Relaxed surfaces of AlFe2V3O12 (Cmcm)

Miller indices refer to the conventional cell with roughly a = 5.6 Å, b = 8.2 Å, c = 18.2 Å. A slab's termination, or an adsorbate's site, needn't be the most stable one. Unless it was free, the lattice is the bulk crystal's, which may come from another functional.

A (010) slab (8 Al, 16 Fe, 96 O and 24 V atoms), relaxed in r2SCAN+U:
144
Lattice="5.5659 0 0 0 18.2217 0 0 0 30.9661" pbc="T T F"
O 1.425 16.693 7.343
O 4.141 16.693 7.343
O 1.404 4.499 7.373
O 4.162 4.499 7.373
O 1.409 10.524 7.432
O 4.156 10.524 7.432
V 2.783 4.493 8.381
Al 0 10.54 8.404
V 2.783 10.538 8.441
V 2.783 16.689 8.383
Fe 0 4.516 8.53
Fe 0 16.577 8.455
O 0 14.858 9.248
O 0 0.045 9.327
O 0 2.856 9.439
O 2.783 3.161 9.433
O 2.783 5.822 9.437
O 0 6.212 9.391
O 0 9.031 9.354
O 2.783 11.905 9.447
O 0 12.012 9.407
O 2.783 15.328 9.4
O 2.783 9.261 9.548
O 2.783 17.962 9.498
V 0 13.495 10.215
V 0 1.406 10.277
V 0 7.631 10.269
O 1.48 1.352 11.233
O 4.086 1.352 11.233
O 1.471 7.63 11.238
O 4.095 7.63 11.238
O 1.436 13.582 11.209
O 4.13 13.582 11.209
Fe 2.783 15.146 11.327
Al 2.783 18.13 11.346
Fe 2.783 2.949 11.354
Fe 2.783 6.034 11.364
Al 2.783 9.065 11.382
Fe 2.783 12.02 11.363
O 1.478 16.716 11.535
O 4.088 16.716 11.535
O 1.461 4.498 11.553
O 4.105 4.498 11.553
O 1.483 10.463 11.596
O 4.083 10.463 11.596
V 0 16.675 12.543
V 0 4.498 12.562
V 0 10.504 12.586
O 2.783 0.114 13.226
O 2.783 2.753 13.349
O 2.783 8.845 13.26
O 2.783 12.254 13.337
O 2.783 14.93 13.304
O 2.783 6.217 13.364
O 0 3.148 13.521
O 0 5.837 13.534
O 0 11.876 13.512
O 0 15.311 13.479
O 0 9.234 13.638
O 0 17.946 13.594
V 2.783 1.385 14.284
V 2.783 7.575 14.314
V 2.783 13.601 14.298
O 1.295 1.349 15.277
O 4.271 1.349 15.277
O 1.296 7.614 15.312
O 4.27 7.614 15.312
O 1.314 13.601 15.298
O 4.252 13.601 15.298
Fe 0 2.93 15.481
Fe 0 6.04 15.502
Al 0 9.037 15.503
Fe 0 12.041 15.485
Fe 0 15.151 15.464
Al 0 18.148 15.463
O 1.314 4.49 15.668
O 4.252 4.49 15.668
O 1.295 10.46 15.689
O 4.271 10.46 15.689
O 1.296 16.725 15.654
O 4.27 16.725 15.654
V 2.783 4.491 16.668
V 2.783 10.496 16.682
V 2.783 16.686 16.652
O 0 0.123 17.328
O 0 8.835 17.372
O 0 12.259 17.445
O 0 14.948 17.432
O 0 2.766 17.454
O 0 6.2 17.487
O 2.783 3.143 17.629
O 2.783 11.864 17.617
O 2.783 15.328 17.602
O 2.783 5.819 17.662
O 2.783 9.224 17.74
O 2.783 17.956 17.706
V 0 1.394 18.38
V 0 7.564 18.423
V 0 13.609 18.404
O 1.483 1.353 19.37
O 4.083 1.353 19.37
O 1.478 7.605 19.431
O 4.088 7.605 19.431
O 1.461 13.609 19.413
O 4.105 13.609 19.413
Fe 2.783 2.909 19.603
Fe 2.783 6.035 19.639
Al 2.783 9.02 19.62
Fe 2.783 12.06 19.612
Fe 2.783 15.145 19.602
Al 2.783 18.176 19.584
O 1.48 10.463 19.734
O 4.086 10.463 19.734
O 1.471 16.741 19.728
O 4.095 16.741 19.728
O 1.436 4.471 19.758
O 4.13 4.471 19.758
V 0 10.517 20.689
V 0 16.742 20.697
V 0 4.385 20.751
O 2.783 0.151 21.418
O 2.783 2.794 21.519
O 2.783 8.851 21.468
O 0 11.967 21.527
O 2.783 12.272 21.533
O 2.783 14.933 21.529
O 0 2.901 21.559
O 2.783 6.217 21.566
O 0 9.156 21.639
O 0 15.322 21.575
O 0 18.141 21.612
O 0 5.747 21.718
Fe 0 13.627 22.436
V 2.783 1.427 22.525
Fe 0 7.466 22.511
Al 0 1.429 22.562
V 2.783 7.578 22.583
V 2.783 13.604 22.585
O 1.409 1.413 23.534
O 4.156 1.413 23.534
O 1.425 7.582 23.623
O 4.141 7.582 23.623
O 1.404 13.61 23.593
O 4.162 13.61 23.593

A (010) slab (8 Al, 16 Fe, 96 O and 24 V atoms), relaxed in r2SCAN+U:
144
Lattice="5.5659 0 0 0 18.2217 0 0 0 31.2863" pbc="T T F"
O 2.783 0.326 7.264
O 2.783 8.784 7.261
O 2.783 12.324 7.406
O 2.783 14.995 7.394
O 2.783 2.95 7.674
O 2.783 6.162 7.673
V 2.783 13.663 8.288
V 2.783 1.491 8.353
V 2.783 7.621 8.352
O 1.225 13.666 9.34
O 4.34 13.666 9.34
O 1.209 1.38 9.39
O 4.357 1.38 9.39
O 1.209 7.732 9.39
O 4.357 7.732 9.39
Fe 0 12.166 9.642
Fe 0 15.167 9.641
Al 0 0.032 9.745
Fe 0 2.921 9.66
O 1.247 4.556 9.676
O 4.319 4.556 9.676
Fe 0 6.191 9.66
Al 0 9.079 9.745
O 1.249 10.52 9.668
O 4.317 10.52 9.668
O 1.249 16.812 9.667
O 4.317 16.812 9.667
V 2.783 4.556 10.57
V 2.783 10.557 10.615
V 2.783 16.775 10.614
O 0 0.125 11.568
O 0 2.815 11.611
O 2.783 3.234 11.598
O 2.783 5.878 11.598
O 0 6.297 11.611
O 0 8.986 11.568
O 2.783 11.917 11.57
O 0 12.303 11.566
O 0 15.029 11.566
O 2.783 15.415 11.569
O 2.783 9.319 11.713
O 2.783 18.013 11.713
V 0 13.666 12.517
V 0 1.451 12.551
V 0 7.66 12.551
O 1.509 1.421 13.48
O 4.057 1.421 13.48
O 1.509 7.69 13.48
O 4.057 7.69 13.48
O 1.484 13.666 13.461
O 4.082 13.666 13.461
Fe 2.783 3.019 13.561
Fe 2.783 6.092 13.562
Al 2.783 9.123 13.608
Fe 2.783 12.093 13.577
Fe 2.783 15.239 13.576
Al 2.783 18.21 13.608
O 1.471 4.556 13.772
O 4.095 4.556 13.772
O 1.494 10.538 13.777
O 4.072 10.538 13.777
O 1.494 16.794 13.777
O 4.072 16.794 13.777
V 0 4.556 14.768
V 0 10.578 14.767
V 0 16.755 14.767
O 2.783 0.178 15.489
O 2.783 8.933 15.489
O 2.783 2.825 15.58
O 2.783 6.285 15.58
O 2.783 12.32 15.552
O 2.783 15.012 15.552
O 0 3.209 15.735
O 0 5.902 15.734
O 0 11.936 15.706
O 0 15.396 15.706
O 0 9.289 15.797
O 0 18.043 15.797
V 2.783 1.467 16.519
V 2.783 7.644 16.519
V 2.783 13.666 16.519
O 1.289 1.428 17.509
O 4.277 1.428 17.509
O 1.289 7.683 17.509
O 4.277 7.683 17.509
O 1.312 13.666 17.514
O 4.253 13.666 17.514
Al 0 0.012 17.678
Fe 0 2.982 17.71
Fe 0 6.129 17.71
Al 0 9.099 17.678
Fe 0 12.13 17.725
Fe 0 15.203 17.725
O 1.299 4.555 17.826
O 4.267 4.555 17.826
O 1.274 10.532 17.806
O 4.292 10.532 17.806
O 1.274 16.801 17.806
O 4.292 16.801 17.806
V 2.783 10.562 18.735
V 2.783 16.77 18.735
V 2.783 4.555 18.77
O 0 0.208 19.574
O 0 8.903 19.573
O 0 2.807 19.717
O 2.783 3.193 19.721
O 2.783 5.919 19.72
O 0 6.305 19.716
O 2.783 9.235 19.718
O 2.783 11.925 19.676
O 0 12.344 19.688
O 0 14.988 19.688
O 2.783 15.407 19.675
O 2.783 18.097 19.718
V 0 1.447 20.672
V 0 7.664 20.672
V 0 13.666 20.716
Al 2.783 9.143 21.541
Al 2.783 18.19 21.542
O 1.534 1.41 21.62
O 4.032 1.41 21.62
Fe 2.783 3.055 21.645
Fe 2.783 6.056 21.644
O 1.534 7.702 21.618
O 4.032 7.702 21.618
Fe 2.783 12.031 21.626
O 1.536 13.666 21.611
O 4.03 13.666 21.611
Fe 2.783 15.301 21.626
O 1.558 4.555 21.946
O 4.008 4.555 21.946
O 1.574 10.49 21.897
O 3.992 10.49 21.897
O 1.574 16.842 21.896
O 3.991 16.842 21.896
V 0 10.601 22.935
V 0 16.73 22.933
V 0 4.559 22.998
O 0 12.06 23.613
O 0 15.272 23.613
O 0 3.227 23.892
O 0 5.898 23.88
O 0 9.438 24.026
O 0 17.895 24.023
